Relaxed structures from a DFT study of In on B's site in free-standing monolayer h-BN

They can include metastable forms and reference structures, such as a clean host or a free molecule. Learned potentials proposed many of the starting structures, and made any amorphous part.

A slab (B80InN81, charge +1, net moment 3 μB), relaxed in HSE06:
162
Lattice="22.4557 0 0 -11.2278 19.4472 0 0 0 16" pbc="T T F"
N 9.981 5.762 6.845
N 12.475 5.762 6.837
B 8.734 6.483 6.849
B 11.228 6.482 6.831
B 13.721 6.483 6.834
N -3.744 7.922 6.846
N 6.239 7.922 6.846
N 8.733 7.923 6.831
N 11.228 7.923 6.821
N 13.722 7.923 6.818
N 16.217 7.922 6.825
B -4.992 8.643 6.82
B -2.497 8.644 6.835
B 0 8.644 6.847
B 2.497 8.644 6.847
B 4.993 8.643 6.839
B 7.487 8.642 6.831
B 9.981 8.642 6.826
B 12.475 8.642 6.819
B 14.969 8.642 6.815
N -4.991 10.083 6.8
N -2.496 10.082 6.797
N 0 10.081 6.802
N 2.496 10.082 6.808
N 4.991 10.083 6.816
N 7.486 10.083 6.827
N 9.981 10.084 6.835
N 12.475 10.084 6.83
N 14.969 10.084 6.813
B -6.239 10.802 6.811
B -3.743 10.803 6.793
B -1.248 10.804 6.789
B 1.248 10.804 6.794
B 3.744 10.803 6.806
B 6.239 10.802 6.824
B 8.734 10.801 6.844
B 13.722 10.801 6.836
N -6.239 12.244 6.831
N -3.744 12.245 6.794
N -1.248 12.244 6.777
N 1.248 12.244 6.781
N 3.744 12.245 6.803
N 6.239 12.244 6.839
B -4.99 12.963 6.826
B -2.495 12.965 6.79
B 0 12.965 6.779
B 2.495 12.964 6.794
B 4.99 12.963 6.832
N -2.497 14.406 6.807
N 0 14.406 6.788
N 2.497 14.406 6.808
B -1.247 15.126 6.806
B 1.247 15.126 6.805
B 3.742 15.125 6.847
N -1.248 16.567 6.829
N 1.248 16.567 6.825
B 0 17.288 6.833
B 7.492 0.003 6.939
B 9.982 0.002 6.871
B 12.474 0.002 6.864
B 14.964 0.003 6.923
N 7.485 1.442 6.945
N 9.98 1.442 6.878
N 12.476 1.442 6.87
N 14.971 1.442 6.926
B 8.735 2.163 6.903
B 11.228 2.163 6.867
B 13.72 2.163 6.888
N 8.733 3.602 6.891
N 11.228 3.602 6.86
N 13.723 3.602 6.875
N 16.217 3.602 6.943
B 7.489 4.324 6.909
B 9.982 4.323 6.863
B 12.474 4.323 6.855
B 14.967 4.324 6.889
N 4.991 5.761 6.929
N 7.486 5.762 6.878
N 14.97 5.762 6.858
N 17.465 5.761 6.907
B -1.251 6.487 6.948
B 3.748 6.486 6.922
B 6.241 6.483 6.881
B 16.215 6.483 6.86
B 18.708 6.486 6.904
N -1.248 7.92 6.87
N 1.248 7.92 6.877
N 3.744 7.922 6.863
B 11.228 10.8 6.851
N 8.734 12.245 6.882
N 11.228 12.244 6.901
N 13.721 12.245 6.877
B 7.485 12.959 6.885
B 9.981 12.958 6.933
B 12.475 12.958 6.932
B 14.971 12.959 6.881
N -7.485 14.402 6.946
N -4.992 14.406 6.863
N 4.992 14.406 6.863
N 7.485 14.402 6.945
B -6.235 15.121 6.935
B -3.742 15.125 6.85
B 6.236 15.121 6.931
N -3.744 16.568 6.886
N 3.744 16.568 6.877
B -2.493 17.288 6.865
B 2.493 17.288 6.858
B 4.984 17.287 6.946
N -2.495 18.728 6.888
N 0 18.728 6.852
N 2.495 18.728 6.877
B 6.244 2.165 6.996
B 16.212 2.165 6.975
N 6.239 3.602 6.966
B 4.997 4.325 6.99
B 17.459 4.325 6.968
N -2.498 5.764 6.969
N 0 5.761 7.01
N 2.498 5.764 6.983
B 1.251 6.487 6.955
N 9.982 14.404 7.033
N 12.474 14.404 7.034
B 8.728 15.108 7.045
B 13.727 15.107 7.048
N -6.238 16.567 7.002
N 6.238 16.567 6.992
B -4.984 17.287 6.958
N -4.987 18.729 6.991
N 4.987 18.729 6.974
B 5.009 0.005 7.089
B 17.447 0.005 7.072
N 4.992 1.443 7.089
N 17.464 1.443 7.068
B 18.703 2.167 7.148
N 3.745 3.601 7.085
N 18.711 3.601 7.067
B 0 4.338 7.147
B 2.509 4.335 7.087
B 19.947 4.335 7.074
B 11.228 15.114 7.118
B -7.471 17.278 7.135
B 7.471 17.278 7.125
B 3.753 2.167 7.165
N -1.256 3.615 7.198
N 1.255 3.615 7.205
N -8.725 16.552 7.179
N 8.725 16.552 7.172
N -7.469 18.727 7.199
N 7.469 18.727 7.185
N 2.499 1.442 7.348
N 19.956 1.442 7.337
N 11.228 16.561 7.316
B 2.542 0.003 7.41
B 19.913 0.003 7.399
B 1.274 2.2 7.415
B 21.18 2.2 7.409
B 9.96 17.242 7.388
B 12.495 17.241 7.392
N -0.002 1.608 7.784
N -9.836 18.639 7.774
N 9.834 18.64 7.768
In 11.224 19.438 9.223

A slab (B80InN81, charge +1, net moment 1 μB), relaxed in HSE06:
162
Lattice="22.4557 0 0 -11.2278 19.4472 0 0 0 16" pbc="T T F"
B -1.248 10.801 6.842
B 1.248 10.803 6.843
N -1.248 12.244 6.821
N 1.249 12.244 6.822
B -2.497 12.966 6.839
B 0.001 12.965 6.817
B 2.497 12.964 6.841
N -2.497 14.407 6.847
N 0.001 14.407 6.821
N 2.498 14.407 6.85
B -1.249 15.126 6.84
B 1.248 15.128 6.841
N -1.248 7.919 6.94
N 1.248 7.92 6.942
B -2.497 8.642 6.916
B 0.002 8.64 6.906
B 2.496 8.64 6.919
B 17.464 8.641 6.95
N -4.992 10.083 6.915
N -2.496 10.082 6.866
N 0 10.081 6.851
N 2.496 10.082 6.869
N 4.992 10.082 6.918
B -3.743 10.803 6.877
B 3.745 10.803 6.88
B 16.216 10.804 6.947
N -3.745 12.245 6.863
N 3.745 12.244 6.866
B -4.993 12.964 6.91
B 4.992 12.965 6.914
N -4.993 14.407 6.932
N 4.994 14.407 6.936
B -3.744 15.128 6.9
B 3.746 15.127 6.903
N -3.745 16.568 6.935
N -1.248 16.568 6.866
N 1.249 16.568 6.867
N 3.746 16.569 6.937
B -2.497 17.289 6.915
B 0.001 17.289 6.88
B 2.496 17.288 6.916
N 0 18.729 6.92
B 7.487 0.002 7.043
B 9.979 0.001 6.954
B 12.474 0.003 6.953
B 14.969 0.002 7.041
N 9.978 1.442 6.994
N 12.476 1.442 6.992
B 8.728 2.161 7.043
B 11.228 2.161 7.001
B 13.725 2.16 7.04
N 11.227 3.601 7.023
B 9.978 4.32 7.037
B 12.474 4.322 7.035
N 9.979 5.762 7.037
N 12.475 5.762 7.035
B -3.744 6.484 7.04
B -1.249 6.481 7.046
B 1.249 6.482 7.05
B 3.746 6.483 7.048
B 6.235 6.478 7.044
B 8.731 6.482 7.036
B 11.228 6.482 7.032
B 13.723 6.481 7.032
B 16.218 6.48 7.037
N -3.744 7.922 6.957
N 3.744 7.921 6.963
N 6.237 7.92 6.993
N 8.733 7.922 7.021
N 11.227 7.923 7.033
N 13.722 7.923 7.018
N 16.218 7.921 6.988
B 4.991 8.642 6.955
B 7.486 8.642 6.998
B 9.98 8.642 7.032
B 12.474 8.644 7.03
B 14.971 8.643 6.994
N 7.487 10.084 6.989
N 9.981 10.085 7.049
N 12.474 10.085 7.048
N 14.968 10.085 6.985
B 6.239 10.802 6.951
B 8.734 10.807 7.035
B 13.721 10.805 7.033
N -6.24 12.244 6.951
N 6.24 12.243 6.956
B -7.485 12.963 7.033
B 7.487 12.962 7.038
B -6.239 15.126 7.038
B 6.239 15.123 7.041
B -4.99 17.287 7.043
B 4.989 17.289 7.042
N -2.496 18.729 6.959
N 2.495 18.729 6.959
N 7.479 1.442 7.087
N 14.975 1.442 7.082
N 8.73 3.601 7.058
N 13.724 3.601 7.053
B 7.483 4.32 7.091
B 14.972 4.321 7.084
N -2.499 5.765 7.096
N 0 5.764 7.121
N 2.499 5.765 7.103
N 4.988 5.757 7.09
N 7.484 5.76 7.058
N 14.971 5.761 7.052
N 17.467 5.757 7.081
B 11.229 10.806 7.08
N 8.736 12.248 7.078
N 13.719 12.248 7.075
N -7.485 14.4 7.088
N 7.485 14.4 7.092
N -6.236 16.565 7.114
N 6.238 16.566 7.114
N -4.986 18.729 7.097
N 4.985 18.729 7.094
B 6.23 2.159 7.192
B 16.222 2.162 7.182
N 6.235 3.6 7.166
N 16.219 3.601 7.157
B 4.986 4.316 7.193
B 17.468 4.316 7.183
N 11.228 12.246 7.152
B 9.983 12.968 7.178
B 12.472 12.97 7.177
B 5.006 0.001 7.28
B 17.447 0 7.271
N 4.986 1.441 7.334
N 17.469 1.442 7.323
N 3.741 3.596 7.336
N 18.713 3.598 7.325
B -2.505 4.337 7.275
B 0.002 4.339 7.344
B 2.504 4.334 7.283
N 9.984 14.408 7.32
N 12.473 14.407 7.321
B -8.725 15.109 7.27
B 8.725 15.11 7.269
B -7.468 17.278 7.34
B 7.472 17.278 7.33
N -1.264 3.638 7.444
N -8.709 16.533 7.442
N 8.712 16.534 7.43
N -7.446 18.722 7.449
N 7.447 18.724 7.431
B 3.735 2.156 7.502
B 18.721 2.158 7.489
N 1.263 3.637 7.45
B 11.23 15.134 7.486
N 19.951 1.447 7.827
N 11.229 16.554 7.829
N 2.504 1.444 7.852
B -1.27 2.265 7.894
B 1.268 2.266 7.906
B -9.898 17.215 7.899
B 9.905 17.214 7.874
B -8.63 19.409 7.91
B 8.633 19.418 7.874
N 9.677 18.552 8.332
N -0.004 1.798 8.369
N -9.667 18.541 8.38
In -11.228 19.445 9.183

A slab (B80InN81), relaxed in HSE06:
162
Lattice="22.4557 0 0 -11.2278 19.4472 0 0 0 16" pbc="T T F"
N -1.248 12.244 6.839
N 1.248 12.244 6.839
B 0 12.965 6.835
N 0 14.406 6.841
N -1.248 7.92 6.95
N 1.248 7.92 6.949
B -2.496 8.641 6.927
B 0 8.64 6.917
B 2.496 8.641 6.926
N -4.992 10.083 6.926
N -2.496 10.082 6.88
N 0 10.081 6.865
N 2.496 10.082 6.879
N 4.992 10.083 6.925
B -3.744 10.803 6.892
B -1.248 10.802 6.857
B 1.248 10.802 6.857
B 3.744 10.803 6.891
N -3.745 12.244 6.881
N 3.745 12.244 6.881
B -4.992 12.965 6.929
B -2.497 12.965 6.858
B 2.497 12.965 6.859
B 4.992 12.965 6.93
N -2.497 14.406 6.867
N 2.497 14.406 6.868
B -3.745 15.127 6.92
B -1.248 15.127 6.859
B 1.249 15.127 6.86
B 3.745 15.127 6.921
N -1.248 16.568 6.883
N 1.249 16.568 6.884
B -2.496 17.288 6.93
B 0 17.288 6.895
B 2.496 17.288 6.932
N 0 18.729 6.928
B 7.487 0.001 7.049
B 9.98 0.001 6.959
B 12.476 0.001 6.96
N 9.979 1.442 6.992
N 12.477 1.442 6.992
B 8.729 2.161 7.039
B 11.228 2.161 6.996
B 13.727 2.161 7.041
N 8.731 3.601 7.049
N 11.228 3.601 7.012
B 9.979 4.321 7.024
B 12.476 4.321 7.025
N 7.484 5.761 7.048
N 9.98 5.762 7.021
N 12.476 5.762 7.022
B -3.745 6.483 7.048
B 3.745 6.483 7.047
B 6.236 6.479 7.038
B 8.732 6.482 7.023
B 11.228 6.482 7.018
B 13.724 6.482 7.025
B 16.22 6.479 7.04
N -3.744 7.922 6.966
N 3.744 7.922 6.964
N 6.238 7.921 6.989
N 8.733 7.923 7.011
N 11.228 7.923 7.022
N 13.723 7.923 7.013
N 16.218 7.921 6.991
B -4.991 8.642 6.958
B 4.991 8.642 6.956
B 7.486 8.643 6.994
B 9.98 8.644 7.024
B 12.475 8.644 7.025
B 14.97 8.643 6.995
N 7.487 10.085 6.991
N 14.969 10.085 6.992
B -6.239 10.803 6.959
B 6.239 10.803 6.958
B 8.735 10.807 7.04
B 13.721 10.807 7.041
N -6.239 12.244 6.968
N 6.239 12.244 6.967
B 7.486 12.963 7.05
N -4.993 14.406 6.953
N 4.993 14.406 6.953
N -3.745 16.568 6.953
N 3.745 16.568 6.955
N -2.495 18.729 6.968
N 2.495 18.729 6.969
B 14.969 0.001 7.052
N 7.48 1.442 7.088
N 14.975 1.442 7.09
N 13.725 3.601 7.051
B 7.483 4.32 7.084
B 14.973 4.32 7.086
N -2.499 5.766 7.104
N 0 5.764 7.125
N 2.499 5.766 7.102
N 4.989 5.757 7.086
N 14.971 5.761 7.05
N 17.467 5.757 7.088
B -1.249 6.482 7.054
B 1.249 6.482 7.054
N 9.981 10.085 7.05
N 12.475 10.085 7.051
B 11.228 10.806 7.086
N 8.736 12.248 7.089
N 13.719 12.248 7.09
B -7.486 12.962 7.05
N -7.484 14.4 7.106
N 7.484 14.4 7.106
B -6.239 15.125 7.057
B 6.239 15.125 7.057
N -6.235 16.565 7.127
N 6.236 16.565 7.128
B -4.99 17.288 7.057
B 4.99 17.288 7.058
N -4.985 18.729 7.105
N 4.985 18.729 7.107
B 6.231 2.16 7.192
B 16.224 2.16 7.195
N 6.236 3.601 7.164
N 16.219 3.6 7.167
B 4.987 4.316 7.191
B 17.469 4.316 7.194
N 11.228 12.246 7.167
B 9.983 12.97 7.194
B 12.473 12.97 7.195
B 5.007 0.001 7.283
B 17.448 0.001 7.285
N 4.987 1.442 7.337
N 17.469 1.442 7.339
N 3.742 3.598 7.336
N 18.713 3.598 7.338
B -2.504 4.336 7.284
B 0 4.339 7.345
B 2.504 4.336 7.282
N 9.984 14.407 7.338
N 12.472 14.407 7.338
B -8.725 15.11 7.284
B 8.725 15.11 7.284
B -7.47 17.278 7.346
B 7.47 17.278 7.347
N -1.264 3.638 7.447
N 1.264 3.638 7.447
N -8.709 16.533 7.448
N 8.709 16.533 7.448
N -7.445 18.723 7.447
N 7.445 18.723 7.448
B 3.735 2.156 7.504
B 18.721 2.156 7.506
B 11.228 15.135 7.505
N 2.505 1.446 7.851
N 19.951 1.446 7.853
B -1.269 2.269 7.911
B 1.269 2.269 7.91
N 11.228 16.555 7.852
B -9.897 17.214 7.909
B 9.898 17.214 7.91
B -8.629 19.412 7.909
B 8.629 19.412 7.911
N 0 1.811 8.385
N -9.661 18.543 8.383
N 9.661 18.542 8.386
In 0.001 0 9.165

A slab (B80InN81, charge +2, net moment 2 μB), relaxed in HSE06:
162
Lattice="22.4557 0 0 -11.2278 19.4472 0 0 0 16" pbc="T T F"
N 0 10.08 6.834
N 2.496 10.082 6.847
B -1.249 10.802 6.825
B 1.249 10.802 6.823
N -1.249 12.244 6.804
N 1.249 12.244 6.803
N 3.745 12.244 6.849
B -2.497 12.964 6.825
B 0 12.964 6.798
B 2.497 12.965 6.823
N -2.498 14.407 6.833
N 0 14.406 6.803
N 2.498 14.407 6.834
B -1.249 15.127 6.822
B 1.249 15.127 6.823
N -1.249 16.568 6.847
N 1.249 16.568 6.849
B 9.98 0.002 6.925
B 12.476 0.002 6.929
N -3.744 7.921 6.947
N -1.248 7.919 6.928
N 1.248 7.919 6.924
N 3.744 7.921 6.936
B -2.496 8.641 6.904
B 0 8.64 6.89
B 2.496 8.641 6.897
B 4.992 8.642 6.926
B 17.464 8.642 6.938
N -4.992 10.082 6.904
N -2.496 10.082 6.853
N 4.992 10.083 6.895
B -3.744 10.803 6.866
B 3.744 10.803 6.859
B 6.239 10.803 6.93
B 16.216 10.803 6.938
N -6.24 12.244 6.947
N -3.745 12.244 6.853
N 6.24 12.244 6.942
B -4.992 12.964 6.904
B 4.993 12.965 6.901
N -4.994 14.406 6.927
N 4.994 14.406 6.929
B -3.745 15.127 6.889
B 3.745 15.127 6.892
N -3.745 16.568 6.923
N 3.745 16.568 6.929
B -2.496 17.288 6.896
B 0 17.288 6.859
B 2.496 17.288 6.901
N -2.496 18.729 6.935
N 0 18.729 6.894
N 2.496 18.729 6.942
B 7.487 0.001 7.018
B 14.968 0.001 7.029
N 9.979 1.441 6.959
N 12.477 1.441 6.964
B 8.73 2.161 7.006
B 11.228 2.161 6.966
B 13.726 2.161 7.015
N 8.731 3.601 7.016
N 11.228 3.601 6.985
N 13.725 3.601 7.026
B 7.483 4.32 7.049
B 9.98 4.321 6.995
B 12.476 4.321 7
N 7.484 5.76 7.016
N 9.98 5.762 6.995
N 12.476 5.762 7
N 14.971 5.76 7.029
B -3.745 6.483 7.031
B -1.25 6.482 7.037
B 1.25 6.482 7.032
B 3.745 6.483 7.019
B 6.237 6.479 7.007
B 8.732 6.482 6.995
B 11.228 6.482 6.995
B 13.723 6.482 7.005
B 16.219 6.479 7.021
N 6.238 7.92 6.96
N 8.733 7.923 6.986
N 11.228 7.923 7.001
N 13.723 7.922 6.995
N 16.218 7.921 6.973
B 7.486 8.643 6.967
B 9.981 8.643 7.001
B 12.475 8.643 7.005
B 14.97 8.643 6.977
N 7.487 10.084 6.965
N 9.981 10.085 7.026
N 12.475 10.085 7.03
N 14.969 10.084 6.973
B 8.735 10.806 7.016
B 13.721 10.806 7.021
B -7.485 12.962 7.03
B 7.485 12.962 7.029
B -6.239 15.123 7.035
B 6.239 15.123 7.039
B -4.989 17.288 7.031
B 4.989 17.288 7.039
N 7.48 1.442 7.054
N 14.976 1.442 7.066
N 6.236 3.6 7.126
N 16.22 3.6 7.141
B 14.972 4.32 7.062
N -2.499 5.765 7.09
N 0 5.763 7.111
N 2.499 5.765 7.081
N 4.989 5.757 7.055
N 17.467 5.757 7.07
B 11.228 10.806 7.062
N 8.736 12.248 7.066
N 11.228 12.246 7.141
N 13.719 12.248 7.069
N -7.484 14.4 7.089
N 7.484 14.4 7.09
N -6.237 16.565 7.109
N 6.237 16.565 7.117
N -4.985 18.728 7.08
N 4.985 18.728 7.091
B 6.233 2.161 7.156
B 16.223 2.161 7.17
B 4.988 4.317 7.157
B 17.467 4.317 7.171
B 9.983 12.968 7.169
B 12.472 12.968 7.17
B 5.008 0 7.259
B 17.447 0 7.27
N 4.987 1.442 7.304
N 17.469 1.442 7.317
N 3.742 3.597 7.304
N 18.713 3.597 7.317
B -2.505 4.337 7.268
B 0 4.339 7.332
B 2.505 4.337 7.26
N 9.983 14.407 7.316
N 12.472 14.407 7.316
B -8.724 15.109 7.267
B 8.724 15.109 7.27
B -7.47 17.277 7.331
B 7.47 17.277 7.339
N -1.264 3.637 7.436
N 1.264 3.637 7.431
N -8.71 16.534 7.434
N 8.71 16.534 7.44
N -7.446 18.723 7.43
N 7.446 18.723 7.44
B 3.736 2.157 7.47
B 18.72 2.157 7.481
B 11.228 15.133 7.481
N 2.506 1.446 7.814
N 19.951 1.446 7.822
N 11.228 16.554 7.821
B -1.27 2.261 7.876
B 1.271 2.261 7.872
B -9.904 17.216 7.875
B 9.905 17.216 7.879
B -8.634 19.417 7.871
B 8.634 19.416 7.88
N 0.001 1.785 8.335
N -9.681 18.555 8.334
N 9.682 18.554 8.34
In 0.002 0.001 9.202

A slab (B80InN81, charge -1, net moment 1 μB), relaxed in r2SCAN+rVV10:
162
Lattice="22.4948 0 0 -11.2474 19.4811 0 0 0 16" pbc="T T F"
N -2.5 10.1 6.749
N 0 10.099 6.726
N 2.5 10.1 6.749
B -1.25 10.821 6.72
B 1.25 10.821 6.721
N -3.75 12.266 6.744
N -1.25 12.265 6.697
N 1.251 12.265 6.698
N 3.751 12.266 6.747
B -2.501 12.988 6.716
B 0 12.987 6.693
B 2.502 12.988 6.719
N -2.501 14.431 6.721
N 0 14.431 6.698
N 2.501 14.431 6.725
B -1.251 15.153 6.718
B 1.252 15.153 6.72
N -1.25 16.596 6.748
B 9.996 0 6.847
N -3.749 7.935 6.843
N -1.25 7.934 6.811
N 1.25 7.934 6.81
N 3.749 7.935 6.843
B -4.997 8.656 6.844
B -2.498 8.654 6.797
B 0 8.653 6.778
B 2.499 8.654 6.797
B 4.998 8.657 6.845
N -4.999 10.101 6.807
N 5 10.101 6.809
B -6.249 10.824 6.839
B -3.75 10.822 6.764
B 3.75 10.822 6.765
B 6.25 10.825 6.841
N -6.249 12.266 6.833
N 6.25 12.266 6.836
B -5.002 12.99 6.788
B 5.002 12.99 6.792
N -5.001 14.432 6.799
N 5.001 14.432 6.805
B -3.753 15.154 6.769
B 3.754 15.154 6.775
N -3.751 16.596 6.801
N 1.251 16.596 6.751
N 3.752 16.596 6.809
B -2.503 17.318 6.793
B 0 17.317 6.768
B 2.503 17.318 6.799
N -2.5 18.76 6.84
N 0 18.76 6.814
N 2.5 18.76 6.847
B 7.494 -0.001 6.915
B 12.499 -0.001 6.85
B 15.001 -0.001 6.923
N 9.996 1.443 6.892
N 12.499 1.443 6.895
B 8.742 2.162 6.935
B 11.248 2.163 6.906
B 13.753 2.162 6.939
N 11.248 3.607 6.934
B 9.996 4.327 6.946
B 12.499 4.327 6.946
N 9.997 5.772 6.949
N 12.498 5.772 6.948
B -3.746 6.49 6.92
B -1.248 6.487 6.907
B 1.249 6.487 6.906
B 3.746 6.49 6.919
B 6.244 6.489 6.934
B 8.746 6.493 6.943
B 11.248 6.494 6.947
B 13.75 6.493 6.942
B 16.252 6.489 6.934
N 6.248 7.935 6.888
N 8.748 7.937 6.927
N 11.248 7.937 6.944
N 13.748 7.937 6.926
N 16.247 7.935 6.887
B 7.497 8.659 6.899
B 9.997 8.661 6.938
B 12.498 8.661 6.937
B 14.998 8.659 6.897
N 7.499 10.103 6.884
N 9.998 10.103 6.946
N 12.497 10.103 6.945
N 14.996 10.103 6.882
B 8.749 10.829 6.926
B 13.746 10.829 6.924
B -7.5 12.992 6.907
B 7.5 12.992 6.91
N -7.498 14.429 6.945
N 7.498 14.429 6.949
B -6.254 15.156 6.893
B 6.254 15.156 6.9
B -5.005 17.319 6.896
B 5.005 17.319 6.905
N 7.494 1.443 6.962
N 15.001 1.443 6.969
N 6.246 3.606 7.039
N 8.746 3.607 6.956
N 13.749 3.607 6.958
N 16.249 3.606 7.044
B 7.493 4.326 6.982
B 15.003 4.325 6.984
N -2.501 5.773 6.96
N 0 5.771 6.964
N 2.501 5.773 6.958
N 4.996 5.768 6.964
N 7.497 5.771 6.955
N 14.998 5.771 6.954
N 17.499 5.768 6.965
B 11.248 10.83 6.971
N 8.75 12.27 6.953
N 11.248 12.269 7.028
N 13.745 12.27 6.951
B 10.001 13.001 7.047
B 12.495 13.001 7.046
N -6.249 16.595 6.951
N 6.249 16.595 6.959
N -4.997 18.76 6.95
N 4.997 18.76 6.96
B 6.236 2.16 7.056
B 16.259 2.16 7.063
B -2.497 4.33 7.125
B 2.497 4.33 7.121
B 4.989 4.32 7.058
B 17.506 4.32 7.062
B -8.746 15.153 7.11
B 8.746 15.154 7.114
B -7.499 17.317 7.149
B -6.249 19.478 7.115
B 6.249 19.478 7.124
N 4.995 1.443 7.174
N 17.5 1.443 7.183
N 3.747 3.604 7.177
N 18.748 3.604 7.182
B 0 4.328 7.161
N 10 14.434 7.168
N 12.495 14.434 7.166
N -8.734 16.575 7.243
N 8.735 16.575 7.248
B 7.499 17.317 7.157
N -7.474 18.757 7.245
B 3.73 2.153 7.33
B 18.765 2.153 7.337
N -1.26 3.629 7.256
N 1.26 3.629 7.253
B 11.248 15.174 7.323
N 7.475 18.757 7.254
N 2.51 1.448 7.636
N 19.986 1.448 7.643
N 11.248 16.583 7.632
B -1.241 2.223 7.684
B 1.242 2.223 7.68
B -9.942 17.293 7.674
B 9.943 17.293 7.678
B -8.7 19.444 7.676
B 8.702 19.444 7.684
N 0.001 1.698 8.092
N -9.774 18.63 8.087
N 9.776 18.629 8.093
In -11.244 19.478 9.307

A slab (B80InN81, charge -1, net moment 1 μB), relaxed in HSE06:
162
Lattice="22.4557 0 0 -11.2278 19.4472 0 0 0 16" pbc="T T F"
N 0 10.082 6.744
B -1.248 10.802 6.734
B 1.248 10.802 6.739
N -3.744 12.245 6.744
N -1.248 12.244 6.707
N 1.248 12.244 6.713
B -2.497 12.966 6.72
B 0 12.965 6.705
B 2.497 12.966 6.731
N -2.497 14.407 6.721
N 0 14.406 6.708
N 2.496 14.407 6.734
B -1.249 15.127 6.725
B 1.249 15.127 6.732
N -1.248 7.921 6.831
N 1.248 7.921 6.833
B -2.494 8.639 6.817
B 0 8.638 6.799
B 2.494 8.64 6.822
N -4.991 10.083 6.821
N -2.496 10.082 6.762
N 2.495 10.083 6.771
N 4.991 10.084 6.834
B -6.238 10.806 6.849
B -3.744 10.803 6.773
B 3.743 10.804 6.785
N -6.239 12.245 6.829
N 3.744 12.245 6.759
N 6.239 12.245 6.845
B -4.993 12.968 6.782
B 4.993 12.968 6.799
N -4.993 14.407 6.786
N 4.992 14.407 6.805
B -3.747 15.129 6.763
B 3.747 15.129 6.781
N -3.745 16.568 6.797
N -1.248 16.568 6.758
N 1.248 16.568 6.765
N 3.744 16.568 6.816
B -2.499 17.288 6.8
B 0 17.288 6.785
B 2.499 17.288 6.814
N 0 18.728 6.841
B 7.481 0 6.931
B 9.979 0 6.876
B 12.477 0 6.883
B 14.975 0 6.947
N 9.979 1.441 6.933
N 12.477 1.44 6.939
B -1.246 6.476 6.928
B 1.246 6.476 6.928
N -3.743 7.922 6.869
N 3.743 7.922 6.874
N 6.237 7.922 6.93
N 16.219 7.922 6.925
B -4.989 8.642 6.87
B 4.989 8.642 6.878
B 7.484 8.644 6.94
B 14.972 8.644 6.934
N 7.486 10.085 6.914
N 14.97 10.085 6.904
B 6.238 10.806 6.862
B 13.722 10.81 6.942
B -7.487 12.969 6.899
B 7.487 12.969 6.912
N -7.485 14.404 6.925
N 7.485 14.404 6.94
B -6.243 15.131 6.875
B 6.243 15.131 6.893
N -6.239 16.567 6.931
N 6.238 16.567 6.95
B -4.997 17.29 6.887
B 4.996 17.289 6.907
N -2.496 18.728 6.858
N 2.495 18.728 6.871
N 7.481 1.441 6.992
N 14.975 1.44 7.006
B 8.727 2.159 6.977
B 11.228 2.159 6.954
B 13.729 2.159 6.986
N 8.731 3.601 7.007
N 11.228 3.601 6.988
N 13.724 3.601 7.013
B 7.48 4.319 7.031
B 9.978 4.32 6.999
B 12.477 4.32 7.002
B 14.976 4.319 7.037
N -2.497 5.764 6.984
N 0 5.762 6.982
N 2.497 5.764 6.983
N 4.988 5.759 7.004
N 7.484 5.762 7.007
N 9.98 5.762 7.003
N 12.476 5.762 7.005
N 14.972 5.762 7.009
N 17.468 5.759 7.006
B -3.74 6.479 6.951
B 3.74 6.479 6.951
B 6.233 6.479 6.98
B 8.73 6.482 6.996
B 11.228 6.483 7.001
B 13.726 6.482 6.996
B 16.223 6.479 6.979
N 8.732 7.924 6.977
N 11.228 7.924 6.995
N 13.724 7.924 6.974
B 9.98 8.646 6.984
B 12.476 8.646 6.981
N 9.98 10.086 6.98
N 12.475 10.086 6.976
B 8.734 10.81 6.95
B 11.228 10.811 6.995
N 8.735 12.249 6.962
N 11.228 12.248 7.035
N 13.721 12.249 6.953
B 9.983 12.978 7.047
B 12.473 12.978 7.042
N -4.988 18.728 6.951
N 4.988 18.728 6.97
B 6.225 2.157 7.084
B 16.23 2.157 7.097
N 6.236 3.6 7.08
N 16.22 3.6 7.089
B -2.493 4.323 7.144
B 2.493 4.323 7.14
B 4.98 4.313 7.092
B 17.476 4.313 7.099
N 12.474 14.41 7.147
B -8.731 15.128 7.087
B 8.731 15.128 7.097
B -7.486 17.287 7.128
B 7.486 17.287 7.143
B -6.238 19.445 7.113
B 6.238 19.445 7.13
N 4.986 1.44 7.185
N 17.47 1.44 7.2
N 3.741 3.598 7.198
N 18.715 3.598 7.205
B 0 4.321 7.174
N 9.983 14.41 7.152
N -8.72 16.547 7.217
N 8.72 16.547 7.227
N -7.462 18.725 7.231
N 7.462 18.725 7.245
B 3.723 2.148 7.34
B 18.733 2.148 7.35
N -1.257 3.622 7.267
N 1.258 3.622 7.264
B 11.228 15.149 7.302
N 2.504 1.443 7.634
N 19.953 1.443 7.642
N 11.229 16.555 7.606
B -1.238 2.218 7.689
B 1.24 2.218 7.685
B -9.924 17.262 7.652
B 9.926 17.262 7.657
B -8.685 19.407 7.666
B 8.687 19.408 7.675
N 0.001 1.696 8.101
N -9.754 18.592 8.078
N 9.758 18.592 8.083
In 11.232 19.433 9.295
